Relaxed structures from a DFT study of the aqueous cleavage of the Si-N bond of Si(NHSiH3)(NH2)2-NH2 (a cluster model of silicon nitride) by water (helped by H3PO4); 3 further explicit waters

They can include metastable forms and fragments. Learned potentials proposed many of the starting structures.

The reactants' complex (21 H, 4 N, 8 O, 1 P and 2 Si atoms, singlet), relaxed in B3LYP-D4 in a continuum of water:
36
pbc="F F F"
N -2.363 -3.025 0.223
Si -1.326 -1.811 0.79
N -0.961 -1.58 2.468
N 0.131 -1.87 -0.069
Si 0.503 -2.615 -1.593
N -2.228 -0.268 0.429
O -2.284 0.212 -2.364
O -0.379 1.73 0.971
P 0.922 1.466 1.698
O 1.727 2.671 2.09
O 1.815 0.452 0.826
O 0.649 0.592 2.999
O 2.52 1.579 -1.49
O 3.003 3.812 -0.032
O -0.271 1.933 -1.755
H -3.371 -2.959 0.354
H -2.064 -3.999 0.22
H -1.764 -1.411 3.079
H 0.049 -0.203 2.823
H 0.863 -1.244 0.286
H 1.935 -2.346 -1.868
H 0.279 -4.081 -1.539
H -0.312 -2.077 -2.711
H -3.125 -0.174 0.921
H -2.413 -0.155 -0.595
H -1.523 0.839 -2.25
H -3.014 0.757 -2.693
H -1.625 0.551 0.701
H -0.404 -2.328 2.89
H 2.094 0.813 -0.066
H 3.283 1.23 -1.974
H 2.813 2.436 -1.08
H 2.578 3.445 0.786
H 3.927 3.975 0.212
H -0.336 1.903 -0.768
H 0.676 1.752 -1.917

The products' complex (21 H, 4 N, 8 O, 1 P and 2 Si atoms, singlet), relaxed in B3LYP-D4 in a continuum of water:
36
pbc="F F F"
N 1.169 -2.126 0.273
Si 1.296 -0.43 1.021
N 0.867 -0.781 2.649
N 2.912 0.078 0.782
Si 3.541 1.023 -0.532
N -0.144 2.925 -0.772
O -1.79 -1.942 2.412
O -2.609 -2.245 -2.63
P -2.089 -1.598 -1.389
O -3.262 -0.686 -0.785
O -0.941 -0.552 -1.806
O -1.535 -2.49 -0.294
O 0.249 0.459 0.23
O -1.538 1.873 -3.024
O -2.266 0.623 1.312
H 1.666 -2.189 -0.624
H 0.162 -2.367 0.077
H 1.472 -1.418 3.173
H 0.658 0.024 3.242
H 3.587 -0.18 1.504
H 5.016 0.876 -0.549
H 3.211 2.468 -0.412
H 2.969 0.546 -1.817
H 0.706 3.439 -1.024
H -0.691 2.698 -1.633
H -1.771 -2.196 1.458
H -0.871 -1.628 2.584
H 1.557 -2.869 0.868
H -2.964 -0.152 0.012
H -0.451 -0.143 -1.003
H -0.711 3.505 -0.145
H 0.103 2.008 -0.298
H -2.497 2.013 -3.032
H -1.418 0.957 -2.683
H -2.255 -0.17 1.893
H -1.339 0.647 0.961

An intermediate (21 H, 4 N, 8 O, 1 P and 2 Si atoms, singlet), relaxed in B3LYP-D4 in a continuum of water:
36
pbc="F F F"
N -1.853 -0.431 -0.793
Si -0.671 0.861 -0.815
N -0.696 0.786 -2.793
N -1.079 2.541 -0.845
Si -1.15 3.787 0.357
N -0.594 0.8 1.142
O 1.668 -0.784 3.717
O 1.464 -1.948 -2.118
P 0.837 -3.089 -1.174
O -0.748 -2.896 -1.287
O 1.268 -2.824 0.256
O 1.182 -4.413 -1.77
O 2.442 -0.582 1.074
O 0.934 0.41 -0.937
O -0.449 -1.895 2.166
H -2.516 -0.466 -1.567
H -2.377 -0.581 0.069
H -0.482 -0.157 -3.136
H -1.592 1.054 -3.214
H -1.281 2.915 -1.772
H 0.137 3.923 1.089
H -1.463 5.06 -0.333
H -2.194 3.516 1.382
H -1.105 -1.98 -1.046
H -1.439 1.164 1.597
H 1.41 0.09 4.049
H 2.035 -0.616 2.816
H 0.2 1.3 1.553
H 0.015 1.403 -3.199
H 0.118 -2.301 1.465
H 3.388 -0.564 0.862
H 2.106 -1.468 0.756
H 1.33 -1.032 -1.751
H 1.476 0.22 -0.131
H -0.514 -0.186 1.478
H 0.192 -1.618 2.854

An intermediate (21 H, 4 N, 8 O, 1 P and 2 Si atoms, singlet), relaxed in B3LYP-D4 in a continuum of water:
36
pbc="F F F"
N -0.01 0.677 -2.725
Si 0.047 0.831 -0.775
N -1.699 0.598 -0.719
N 0.688 2.432 -0.778
Si 0.526 3.687 0.403
N 1.111 -0.566 -0.71
O -1.269 -1.983 -3.011
O -0.021 -2.896 0.121
P -1.386 -2.538 0.877
O -2.334 -1.94 -0.267
O -1.099 -1.417 1.872
O -1.976 -3.799 1.408
O -0.019 0.821 1.122
O 1.183 -1.739 3.34
O 2.177 0.631 2.5
H 0.868 0.833 1.614
H 0.912 0.744 -3.168
H -2.13 -0.944 -0.45
H -2.16 1.068 0.061
H 1.082 2.754 -1.661
H 0.943 4.955 -0.247
H 1.377 3.477 1.601
H -0.875 3.829 0.876
H -0.594 1.397 -3.163
H 1.621 -0.806 -1.559
H 1.781 -0.555 0.06
H -1.622 -2.151 -2.116
H -0.41 -0.244 -2.987
H -2.217 0.833 -1.566
H -0.606 -2.678 -3.146
H 2.968 0.484 1.958
H 0.316 -1.671 2.864
H 0.419 -2.057 -0.245
H 0.957 -1.788 4.281
H -0.488 -0.019 1.463
H 1.939 -0.26 2.872

An intermediate (21 H, 4 N, 8 O, 1 P and 2 Si atoms, singlet), relaxed in B3LYP-D4 in a continuum of water:
36
pbc="F F F"
N -1.67 -0.908 -2.718
Si -0.82 -0.419 -1.33
N 0.502 0.861 -1.596
N -1.082 -0.828 0.309
Si -2.482 -0.595 1.303
N 0.528 -1.772 -1.57
O -1.469 3.007 0.3
O 2.841 -1.251 -0.175
P 2.811 -0.264 0.983
O 2.086 1.035 0.585
O 4.362 0.157 1.316
O 2.32 -0.845 2.295
O 0.273 2.166 2.112
O -2.071 1.015 -1.109
O 0.593 -2.848 1.86
H -2.579 -0.545 -2.991
H -1.425 -1.741 -3.245
H 1.114 0.638 -2.39
H 0.131 1.799 -1.777
H -0.442 -1.52 0.72
H -3.742 -0.947 0.597
H -2.629 0.792 1.807
H -2.328 -1.498 2.471
H 1.399 -1.607 -0.993
H 0.171 -2.697 -1.31
H -1.023 3.672 -0.247
H -0.799 2.736 0.997
H 0.844 -1.854 -2.542
H 1.142 0.944 -0.739
H 4.808 0.567 0.557
H 0.702 2.864 2.629
H 1.009 1.729 1.585
H -2.532 1.355 -1.893
H -1.823 1.847 -0.519
H 0.037 -2.925 2.649
H 1.241 -2.119 2.071
